Relaxed surfaces of SiBe4Ni4Rh (P4/m)

Miller indices refer to the conventional cell with roughly a = 5.9 Å, c = 2.7 Å. A slab's termination, or an adsorbate's site, needn't be the most stable one. Unless it was free, the lattice is the bulk crystal's, which may come from another functional.

A (121) slab (24 Be, 24 Ni, 6 Rh and 6 Si atoms), relaxed in r2SCAN:
60
Lattice="6.4666 0 0 2.4583 7.7213 0 0 0 23.9543" pbc="T T F"
Si 1.345 1.791 7.03
Be 3.412 0.288 7.226
Be 5.72 3.312 7.204
Be 3.581 4.903 7.179
Rh 5.772 5.63 7.235
Be 7.991 6.453 7.193
Ni 5.638 1.065 7.306
Ni 3.544 2.586 7.288
Ni 1.463 4.099 7.264
Ni 3.651 7.24 7.344
Be 0.23 0.308 9.123
Be 4.585 1.841 9.091
Ni 6.767 2.63 9.116
Si 2.482 3.368 9.101
Ni 4.685 4.12 9.125
Be 6.859 4.919 9.073
Ni 2.616 5.69 9.092
Be 4.769 6.464 9.088
Rh 6.962 7.249 9.135
Ni 2.357 1.075 9.164
Be 3.504 0.366 11.042
Rh 5.697 1.151 11.033
Be 1.422 1.917 11.022
Ni 3.555 2.688 11.023
Be 5.771 3.47 11.013
Ni 1.48 4.27 10.97
Si 3.682 5.007 11.026
Ni 5.881 5.737 11.021
Be 8.072 6.541 11.033
Ni 3.821 7.307 10.996
Be 0.375 0.481 12.941
Ni 2.591 1.263 12.931
Be 4.724 2.034 12.932
Rh 6.916 2.8 12.921
Be 2.642 3.585 12.912
Be 6.998 5.131 12.921
Ni 2.723 5.935 12.933
Si 4.922 6.665 12.928
Ni 4.783 4.365 12.958
Ni 7.124 7.402 12.984
Ni 5.845 1.321 14.839
Ni 3.789 2.876 14.79
Be 5.916 3.643 14.831
Rh 1.642 4.424 14.819
Ni 3.919 7.552 14.83
Si 3.663 0.583 14.853
Be 1.561 2.11 14.863
Be 3.835 5.208 14.866
Ni 5.987 5.982 14.862
Be 8.212 6.753 14.882
Ni 6.974 2.886 16.648
Ni 4.953 4.432 16.61
Ni 2.601 1.365 16.666
Be 2.733 3.663 16.728
Rh 2.832 6.042 16.72
Ni 7.141 7.573 16.691
Be 0.426 0.639 16.75
Be 7.079 5.22 16.761
Be 5.023 6.77 16.775
Si 4.801 2.16 16.924
